Relaxed structures: Pd(001) on NaF(001) (rock salt structure)

The metal film is strained to fit the substrate, and the learned potential PET-MAD placed it. DFT then relaxed the substrate's upper half and the film's two nearest planes, with the rest of the film rigid.

The substrate's slab alone (36 F and 36 Na atoms), relaxed in r2SCAN+rVV10:
72
Lattice="9.6958 0 0 0 9.6958 0 0 0 26.7419" pbc="T T F"
F 1.618 1.613 5.5
F 4.849 1.613 5.5
F 8.082 1.613 5.5
Na 0.001 3.228 5.533
Na 3.233 3.228 5.533
Na 6.465 3.228 5.533
F 1.618 4.845 5.5
F 4.849 4.845 5.5
F 8.082 4.845 5.5
Na 0.001 6.46 5.533
Na 3.233 6.46 5.533
Na 6.465 6.46 5.533
F 1.618 8.077 5.5
F 4.849 8.077 5.5
F 8.082 8.077 5.5
Na 0.001 9.692 5.533
Na 3.233 9.692 5.533
Na 6.465 9.692 5.533
F 0 0 7.819
F 3.232 0 7.819
F 6.464 0 7.819
Na 1.616 1.616 7.819
Na 4.848 1.616 7.819
Na 8.08 1.616 7.819
F 0 3.232 7.819
F 3.232 3.232 7.819
F 6.464 3.232 7.819
Na 1.616 4.848 7.819
Na 4.848 4.848 7.819
Na 8.08 4.848 7.819
F 0 6.464 7.819
F 3.232 6.464 7.819
F 6.464 6.464 7.819
Na 1.616 8.08 7.819
Na 4.848 8.08 7.819
Na 8.08 8.08 7.819
Na 0 0 10.105
Na 3.232 0 10.105
Na 6.464 0 10.105
F 1.616 1.616 10.105
F 4.848 1.616 10.105
F 8.08 1.616 10.105
Na 0 3.232 10.105
Na 3.232 3.232 10.105
Na 6.464 3.232 10.105
F 1.616 4.848 10.105
F 4.848 4.848 10.105
F 8.08 4.848 10.105
Na 0 6.464 10.105
Na 3.232 6.464 10.105
Na 6.464 6.464 10.105
F 1.616 8.08 10.105
F 4.848 8.08 10.105
F 8.08 8.08 10.105
F 0 0.001 12.426
F 3.232 0.001 12.426
F 6.464 0.001 12.426
Na 1.616 1.617 12.388
Na 4.848 1.617 12.388
Na 8.079 1.617 12.388
F 0 3.233 12.426
F 3.232 3.233 12.426
F 6.464 3.233 12.426
Na 1.616 4.849 12.388
Na 4.848 4.849 12.388
Na 8.079 4.849 12.388
F 0 6.465 12.426
F 3.232 6.465 12.426
F 6.464 6.465 12.426
Na 1.616 8.081 12.388
Na 4.848 8.081 12.388
Na 8.079 8.081 12.388

The strained film alone (52 Pd atoms), relaxed in r2SCAN+rVV10:
52
Lattice="9.6958 0 0 0 9.6958 0 0 0 26.7419" pbc="T T F"
Pd 0.483 0.699 14.582
Pd 4.212 1.445 14.582
Pd 7.941 2.191 14.582
Pd 1.974 2.937 14.582
Pd 5.704 3.683 14.582
Pd 9.433 4.428 14.582
Pd 3.466 5.174 14.582
Pd 7.195 5.92 14.582
Pd 1.229 6.666 14.582
Pd 4.958 7.412 14.582
Pd 8.687 8.158 14.582
Pd 2.72 8.903 14.582
Pd 6.449 9.649 14.582
Pd 8.313 0.326 16.589
Pd 2.347 1.072 16.589
Pd 6.076 1.818 16.589
Pd 0.109 2.564 16.589
Pd 3.838 3.309 16.589
Pd 7.567 4.055 16.589
Pd 1.601 4.801 16.589
Pd 5.33 5.547 16.589
Pd 9.059 6.293 16.589
Pd 3.092 7.038 16.589
Pd 6.822 7.784 16.589
Pd 0.855 8.53 16.589
Pd 4.584 9.276 16.589
Pd 0.482 0.699 18.617
Pd 4.211 1.444 18.617
Pd 7.94 2.19 18.617
Pd 1.974 2.936 18.617
Pd 5.703 3.682 18.617
Pd 9.432 4.428 18.617
Pd 3.465 5.174 18.617
Pd 7.194 5.919 18.617
Pd 1.228 6.665 18.617
Pd 4.957 7.411 18.617
Pd 8.686 8.157 18.617
Pd 2.719 8.903 18.617
Pd 6.449 9.649 18.617
Pd 8.313 0.326 20.563
Pd 2.347 1.072 20.563
Pd 6.076 1.817 20.563
Pd 0.109 2.563 20.563
Pd 3.838 3.309 20.563
Pd 7.567 4.055 20.563
Pd 1.601 4.801 20.563
Pd 5.33 5.547 20.563
Pd 9.059 6.292 20.563
Pd 3.092 7.038 20.563
Pd 6.822 7.784 20.563
Pd 0.855 8.53 20.563
Pd 4.584 9.276 20.563
